Relaxed point defects in Li3InO3 (P1)

Each is one defect in a periodic cell, named by the atoms that it adds and removes. Nearby atoms may have rearranged, and its site needn't be the most stable one. Unless it was free, the lattice is the bulk crystal's, which may come from another functional.

One interstitial H atom (HIn12Li36O36, charge +1), loosely relaxed in r2SCAN+rVV10:
85
Lattice="-0.8949 -9.789 -0.0476 -0.962 -3.6009 -9.1063 8.7245 -1.7919 -4.4815" pbc="T T T"
In 6.409 -9.24 -12.893
O 5.716 -5.327 -12.466
Li 7.289 -6.693 -12.308
Li 6.443 -14.188 -11.994
O 5.316 -10.652 -11.674
Li 7.109 -11.845 -11.516
Li 4.604 -6.914 -11.434
O 3.194 -12.962 -10.982
O 6.749 -8.087 -10.928
Li 2.11 -9.485 -10.557
Li 5.53 -4.567 -10.564
Li 4.879 -12.122 -10.474
Li 2.298 -7.215 -10.506
O 6.292 -13.363 -10.261
O 3.751 -8.468 -10.209
In 5.588 -9.601 -9.814
In 2.863 -4.669 -9.798
O 1.261 -10.727 -9.487
O 7.478 -10.721 -9.484
Li 6.439 -6.686 -9.503
Li 2.855 -11.742 -9.374
Li 0.23 -6.841 -9.446
O 4.769 -5.855 -9.428
O -1.57 -11.235 -8.827
O 4.608 -11.212 -8.748
O 1.96 -6.329 -8.724
In 0.263 -12.336 -8.395
In 6.479 -12.255 -8.282
In 3.784 -7.417 -8.314
O -0.345 -8.404 -8.05
O 3.157 -3.523 -7.975
Li 1.188 -9.787 -7.839
O 5.853 -8.622 -7.776
Li 4.72 -4.873 -7.801
Li 3.897 -12.403 -7.455
H 6.263 -9.433 -7.386
Li 7.476 -7.62 -7.442
Li 1.26 -7.499 -7.436
O 2.71 -8.851 -7.135
O 0.066 -3.987 -7.134
O 6.215 -3.933 -7.099
Li 1.944 -5.046 -6.969
Li 4.396 -10.082 -6.901
Li 8.056 -5.119 -6.921
O 0.636 -11.227 -6.506
O 6.689 -11.152 -6.394
O 4.203 -6.335 -6.444
Li -0.603 -7.738 -6.268
Li 2.961 -2.796 -6.076
Li 2.242 -10.319 -5.952
Li 5.847 -5.432 -5.96
Li 5.639 -7.685 -5.921
Li -0.285 -5.497 -5.936
O 3.664 -11.557 -5.728
O 7.261 -6.69 -5.726
O 1.033 -6.809 -5.621
In 2.963 -7.773 -5.255
In 0.262 -2.912 -5.281
In 6.412 -2.875 -5.218
Li 0.204 -10.174 -5.004
O 4.761 -8.929 -4.867
Li 3.811 -5.031 -4.879
O 2.177 -4.03 -4.948
O 8.293 -4.016 -4.856
Li 6.367 -9.96 -4.833
O 1.881 -9.4 -4.253
Li 0.272 -8.077 -4.169
O -0.601 -4.578 -4.214
O 5.523 -4.557 -4.189
In 3.822 -10.526 -3.773
In 1.33 -5.554 -3.741
O 0.57 -1.722 -3.461
O 3.248 -6.591 -3.436
Li 2.127 -3.03 -3.277
Li 4.74 -7.963 -3.225
Li 1.252 -10.547 -2.92
Li 4.838 -5.674 -2.859
O 0.245 -7.042 -2.639
O 3.605 -2.12 -2.553
Li 2.101 -8.183 -2.205
O 1.635 -4.471 -1.875
Li -0.386 -8.483 -1.587
Li 0.383 -0.995 -1.462
O 1.095 -9.748 -1.217
In 0.361 -5.98 -0.753

One interstitial H atom (HIn12Li36O36, charge -1), loosely relaxed in r2SCAN+rVV10:
85
Lattice="-0.8949 -9.789 -0.0476 -0.962 -3.6009 -9.1063 8.7245 -1.7919 -4.4815" pbc="T T T"
In 6.436 -9.24 -12.85
O 5.769 -5.307 -12.527
Li 7.306 -6.684 -12.302
Li 6.489 -14.188 -12.007
O 5.306 -10.656 -11.666
Li 7.183 -11.813 -11.459
Li 4.612 -6.93 -11.383
O 3.226 -12.97 -11.034
O 6.765 -8.081 -10.932
Li 5.545 -4.554 -10.689
Li 2.099 -9.505 -10.572
Li 4.901 -12.138 -10.509
Li 2.338 -7.246 -10.475
O 6.309 -13.398 -10.279
O 3.732 -8.484 -10.247
In 5.527 -9.6 -9.788
In 2.874 -4.703 -9.823
O 4.707 -5.809 -9.673
O 7.411 -10.754 -9.47
O 1.263 -10.75 -9.491
Li 2.862 -11.789 -9.438
Li 0.264 -6.869 -9.434
Li 6.419 -6.61 -9.4
O -1.524 -11.26 -8.809
O 4.595 -11.321 -8.795
O 2.033 -6.375 -8.753
In 0.333 -12.36 -8.366
In 6.474 -12.331 -8.326
In 3.993 -7.39 -8.262
O -0.318 -8.431 -8.003
Li 4.938 -4.93 -7.968
O 3.188 -3.533 -7.993
Li 1.226 -9.778 -7.852
O 5.746 -8.734 -7.867
Li 7.362 -9.817 -7.783
H 5.894 -6.394 -7.674
Li 3.9 -12.428 -7.464
Li 1.324 -7.505 -7.463
Li 7.305 -7.477 -7.457
O 2.735 -8.851 -7.154
O 0.061 -3.94 -7.147
O 6.254 -3.92 -7.082
Li 4.573 -10.036 -6.979
Li 7.965 -5.187 -6.973
Li 2.222 -5.24 -6.855
O 0.681 -11.204 -6.479
O 6.845 -11.232 -6.412
O 3.951 -6.236 -6.319
Li -0.516 -7.708 -6.089
Li 5.634 -7.729 -6.056
Li 2.334 -10.341 -5.999
Li -0.261 -5.452 -5.987
Li 5.781 -5.506 -6.014
Li 3.02 -2.826 -6.036
O 3.742 -11.583 -5.756
O 1.086 -6.719 -5.717
O 7.275 -6.704 -5.631
In 2.918 -7.8 -5.26
In 0.342 -2.897 -5.287
In 6.47 -2.902 -5.222
Li 0.288 -9.96 -4.943
Li 6.41 -9.942 -4.893
O 4.801 -8.918 -4.893
O 2.203 -4.029 -4.898
Li 3.799 -5.028 -4.813
O 8.344 -4.026 -4.832
O 2.005 -9.468 -4.251
O -0.525 -4.563 -4.246
O 5.544 -4.562 -4.187
In 3.859 -10.55 -3.809
In 1.265 -5.665 -3.775
O 0.587 -1.737 -3.456
O 3.206 -6.643 -3.385
Li 4.746 -7.969 -3.256
Li 2.098 -3.107 -3.227
Li 1.288 -10.592 -2.954
Li 4.834 -5.692 -2.868
O 0.119 -7.065 -2.608
O 3.585 -2.149 -2.601
Li 2.047 -8.216 -2.36
O 1.634 -4.52 -1.872
Li 0.413 -1.042 -1.511
Li -0.261 -8.548 -1.437
O 1.141 -9.785 -1.221
In 0.356 -5.992 -0.75

One interstitial H atom (HIn12Li36O36, atomic moments summing to 0.8 μB), loosely relaxed in r2SCAN+rVV10:
85
Lattice="-0.8949 -9.789 -0.0476 -0.962 -3.6009 -9.1063 8.7245 -1.7919 -4.4815" pbc="T T T"
In 6.394 -9.244 -12.865
O 5.709 -5.301 -12.485
Li 7.277 -6.686 -12.31
Li 6.442 -14.175 -12.006
O 5.32 -10.608 -11.603
Li 4.532 -6.909 -11.452
Li 7.092 -11.801 -11.441
O 3.178 -12.902 -10.993
O 6.759 -8.061 -10.946
Li 2.071 -9.465 -10.611
Li 5.513 -4.494 -10.621
Li 2.243 -7.187 -10.523
Li 4.881 -12.061 -10.447
O 3.635 -8.432 -10.372
O 6.283 -13.352 -10.275
In 2.871 -4.642 -9.813
In 5.556 -9.48 -9.687
O 1.26 -10.706 -9.486
O 7.476 -10.739 -9.501
Li 6.397 -6.612 -9.543
O 4.742 -5.735 -9.504
Li 2.857 -11.71 -9.376
Li 0.222 -6.86 -9.405
O -1.575 -11.236 -8.838
O 4.605 -11.216 -8.734
O 1.974 -6.327 -8.731
In 0.27 -12.321 -8.387
In 3.831 -7.443 -8.39
In 6.484 -12.265 -8.291
O -0.338 -8.403 -8.046
O 3.145 -3.508 -7.96
Li 1.174 -9.772 -7.836
Li 4.718 -4.875 -7.817
Li 3.9 -12.406 -7.454
O 6.043 -8.944 -7.467
Li 7.464 -7.713 -7.451
Li 1.285 -7.497 -7.431
O 0.058 -3.979 -7.152
H 6.468 -9.79 -7.132
O 2.678 -8.852 -7.131
O 6.218 -3.944 -7.118
Li 4.384 -10.024 -6.979
Li 1.991 -5.062 -6.986
Li 8.075 -5.168 -6.896
O 0.639 -11.227 -6.505
O 6.806 -11.281 -6.354
O 4.181 -6.295 -6.447
Li -0.625 -7.73 -6.266
Li 2.968 -2.783 -6.074
Li 2.248 -10.309 -5.962
Li 5.651 -7.743 -5.959
Li 5.839 -5.449 -5.967
Li -0.295 -5.489 -5.947
O 3.683 -11.54 -5.74
O 7.25 -6.696 -5.715
O 1.012 -6.802 -5.625
In 2.96 -7.753 -5.285
In 0.248 -2.914 -5.29
In 6.416 -2.89 -5.224
Li 0.21 -10.174 -5.007
O 2.173 -4.016 -4.957
Li 6.36 -9.962 -4.86
Li 3.802 -5.034 -4.884
O 4.76 -8.896 -4.816
O 8.302 -4.04 -4.839
O 1.868 -9.389 -4.261
Li 0.265 -8.082 -4.182
O -0.629 -4.592 -4.217
O 5.514 -4.558 -4.211
In 3.811 -10.502 -3.785
In 1.312 -5.554 -3.757
O 3.24 -6.582 -3.455
O 0.578 -1.73 -3.478
Li 2.105 -3.025 -3.292
Li 4.745 -7.933 -3.201
Li 1.248 -10.536 -2.928
Li 4.839 -5.681 -2.88
O 0.3 -7.064 -2.634
O 3.573 -2.096 -2.581
Li 2.119 -8.169 -2.232
O 1.572 -4.438 -1.889
Li -0.335 -8.502 -1.568
Li 0.4 -1.028 -1.451
O 1.108 -9.752 -1.21
In 0.347 -5.973 -0.763
